Relaxed crystal structures

ZnRuO4 (P2/c), relaxed in r2SCAN+U:
{"group": "P2/c", "cell": {"a": 4.587, "b": 5.529, "c": 5.035, "beta": 92.43}, "sites": [["Zn", "2e", 0, 0.1711, 0.25], ["Ru", "2f", 0.5, 0.662, 0.25], ["O", "4g", 0.2374, 0.1316, 0.6027], ["O", "4g", 0.2833, 0.3857, 0.0716]]}
